Relaxed structures from a DFT study of W at the Σ3 (111)[1-10] symmetric tilt grain boundary in bcc Mo

They can include metastable forms and reference structures, such as a clean host or a free molecule. Learned potentials proposed many of the starting structures, and made any amorphous part.

A bicrystal and its third vector (Mo119W), relaxed in r2SCAN:
120
Lattice="8.9117 0 -0.0012 4.4559 7.7178 0.0025 -0.0037 0.0111 27.8177" pbc="T T T"
Mo 3.345 1.93 0.007
Mo 7.8 1.93 0.007
Mo 5.573 5.789 0.007
Mo 10.028 5.789 0.007
Mo 1.061 0.778 1.217
Mo 5.517 0.778 1.217
Mo 3.289 4.637 1.217
Mo 7.745 4.638 1.218
Mo 5.52 3.342 1.912
Mo 9.976 3.342 1.912
Mo 7.748 7.201 1.913
Mo 12.204 7.2 1.913
Mo 3.289 2.066 2.859
Mo 7.745 2.066 2.859
Mo 5.517 5.925 2.859
Mo 9.973 5.925 2.859
Mo 1.065 0.774 3.789
Mo 5.521 0.774 3.789
Mo 3.293 4.632 3.789
Mo 7.749 4.632 3.789
Mo 5.516 3.354 4.682
Mo 9.973 3.354 4.682
Mo 7.744 7.214 4.682
Mo 12.2 7.213 4.682
Mo 3.289 2.067 5.579
Mo 7.744 2.067 5.58
Mo 5.516 5.926 5.58
Mo 9.973 5.926 5.58
Mo 1.061 0.779 6.507
Mo 5.517 0.779 6.507
Mo 3.289 4.638 6.507
Mo 7.745 4.638 6.507
Mo 5.518 3.352 7.411
Mo 9.972 3.352 7.411
Mo 7.745 7.209 7.411
Mo 12.201 7.21 7.413
Mo 3.288 2.066 8.339
Mo 7.744 2.066 8.339
Mo 5.516 5.925 8.339
Mo 9.972 5.925 8.339
Mo 1.061 0.781 9.238
Mo 5.515 0.781 9.238
Mo 3.288 4.638 9.238
Mo 7.744 4.639 9.236
Mo 5.521 3.345 10.129
Mo 9.973 3.345 10.129
Mo 7.747 7.202 10.129
Mo 12.203 7.203 10.128
W 3.289 2.063 11.064
Mo 7.745 2.067 11.061
Mo 5.518 5.923 11.06
Mo 9.971 5.923 11.06
Mo 1.063 0.768 12.004
Mo 5.523 0.768 12.004
Mo 3.293 4.63 12.004
Mo 7.749 4.628 12.014
Mo 5.513 3.347 12.7
Mo 9.978 3.347 12.7
Mo 7.745 7.212 12.7
Mo 12.201 7.208 12.698
Mo 3.338 1.94 13.912
Mo 7.794 1.938 13.92
Mo 5.566 5.797 13.917
Mo 10.023 5.797 13.918
Mo 5.621 3.103 15.13
Mo 10.071 3.104 15.13
Mo 7.846 6.959 15.129
Mo 12.302 6.961 15.127
Mo 1.16 0.538 15.821
Mo 5.615 0.538 15.821
Mo 3.387 4.396 15.821
Mo 7.843 4.397 15.827
Mo 3.39 1.814 16.767
Mo 7.846 1.814 16.771
Mo 5.618 5.673 16.771
Mo 10.074 5.673 16.771
Mo 5.615 3.105 17.699
Mo 10.071 3.106 17.699
Mo 7.843 6.965 17.699
Mo 12.299 6.965 17.698
Mo 1.164 0.526 18.592
Mo 5.618 0.526 18.592
Mo 3.391 4.384 18.592
Mo 7.847 4.385 18.593
Mo 3.391 1.813 19.49
Mo 7.847 1.812 19.49
Mo 5.619 5.671 19.49
Mo 10.075 5.671 19.49
Mo 5.618 3.1 20.417
Mo 10.074 3.1 20.417
Mo 7.846 6.959 20.418
Mo 12.302 6.959 20.417
Mo 1.163 0.528 21.322
Mo 5.618 0.528 21.322
Mo 3.391 4.387 21.322
Mo 7.846 4.387 21.322
Mo 3.391 1.813 22.249
Mo 7.847 1.813 22.249
Mo 5.619 5.672 22.249
Mo 10.075 5.672 22.249
Mo 5.62 3.099 23.146
Mo 10.076 3.099 23.146
Mo 7.848 6.958 23.146
Mo 12.304 6.957 23.146
Mo 1.161 0.535 24.04
Mo 5.617 0.535 24.04
Mo 3.389 4.394 24.04
Mo 7.844 4.394 24.04
Mo 3.391 1.814 24.969
Mo 7.847 1.814 24.969
Mo 5.619 5.673 24.969
Mo 10.075 5.673 24.969
Mo 5.614 3.11 25.918
Mo 10.07 3.11 25.919
Mo 7.842 6.968 25.919
Mo 12.298 6.968 25.919
Mo 1.162 0.53 26.608
Mo 5.618 0.53 26.608
Mo 3.39 4.389 26.608
Mo 7.846 4.389 26.609

A bicrystal and its third vector (Mo59W), relaxed in r2SCAN:
60
Lattice="4.4559 0 -0.0011 0 7.7178 0.0045 -0.0066 0.0162 27.8189" pbc="T T T"
Mo 3.346 1.93 0.006
Mo 1.118 5.789 0.008
Mo 1.055 0.778 1.217
Mo 3.283 4.638 1.217
Mo 1.059 3.342 1.913
Mo 3.287 7.201 1.914
Mo 3.283 2.066 2.857
Mo 1.055 5.925 2.859
Mo 1.059 0.773 3.789
Mo 3.287 4.632 3.788
Mo 1.054 3.354 4.682
Mo 3.282 7.213 4.681
Mo 3.282 2.066 5.579
Mo 1.054 5.926 5.581
Mo 1.055 0.778 6.506
Mo 3.283 4.638 6.506
Mo 1.055 3.351 7.411
Mo 3.283 7.208 7.413
Mo 3.282 2.065 8.338
Mo 1.054 5.924 8.34
Mo 1.053 0.78 9.24
Mo 3.281 4.637 9.238
Mo 1.056 3.345 10.128
Mo 3.284 7.201 10.128
W 3.283 2.065 11.066
Mo 1.054 5.921 11.063
Mo 1.059 0.767 12
Mo 3.287 4.63 12.01
Mo 1.056 3.344 12.702
Mo 3.282 7.212 12.7
Mo 3.335 1.945 13.915
Mo 1.107 5.803 13.922
Mo 1.163 3.117 15.134
Mo 3.391 6.97 15.129
Mo 1.16 0.549 15.82
Mo 3.388 4.406 15.825
Mo 3.391 1.825 16.768
Mo 1.163 5.685 16.773
Mo 1.16 3.117 17.701
Mo 3.388 6.976 17.699
Mo 1.164 0.537 18.593
Mo 3.392 4.395 18.594
Mo 3.392 1.824 19.491
Mo 1.164 5.683 19.492
Mo 1.164 3.112 20.42
Mo 3.392 6.97 20.419
Mo 1.164 0.539 21.323
Mo 3.392 4.398 21.323
Mo 3.393 1.824 22.249
Mo 1.165 5.683 22.251
Mo 1.166 3.109 23.148
Mo 3.394 6.968 23.148
Mo 1.162 0.546 24.04
Mo 3.39 4.405 24.04
Mo 3.393 1.824 24.97
Mo 1.165 5.683 24.971
Mo 1.16 3.12 25.921
Mo 3.388 6.978 25.921
Mo 1.164 0.54 26.609
Mo 3.392 4.398 26.609

A bicrystal and its third vector (Mo29W), relaxed in r2SCAN:
30
Lattice="4.4559 0 0.0004 2.2279 3.8589 -0.0022 0.0025 -0.0172 27.8422" pbc="T T T"
Mo 3.343 1.928 0.005
Mo 1.111 0.622 1.224
Mo 5.566 3.196 1.923
Mo 3.338 1.909 2.863
Mo 1.109 0.623 3.795
Mo 5.565 3.195 4.685
Mo 3.337 1.909 5.584
Mo 1.109 0.623 6.513
Mo 5.565 3.196 7.415
Mo 3.337 1.91 8.346
Mo 1.109 0.623 9.248
Mo 5.565 3.196 10.132
W 3.337 1.91 11.074
Mo 1.11 0.624 12.008
Mo 5.566 3.196 12.709
Mo 3.346 1.91 13.931
Mo 5.581 3.196 15.149
Mo 1.125 0.624 15.841
Mo 3.354 1.91 16.788
Mo 5.582 3.197 17.717
Mo 1.127 0.625 18.61
Mo 3.355 1.912 19.508
Mo 5.582 3.198 20.437
Mo 1.126 0.626 21.339
Mo 3.354 1.912 22.269
Mo 5.582 3.199 23.165
Mo 1.125 0.625 24.058
Mo 3.353 1.912 24.987
Mo 5.581 3.197 25.934
Mo 1.125 0.626 26.626
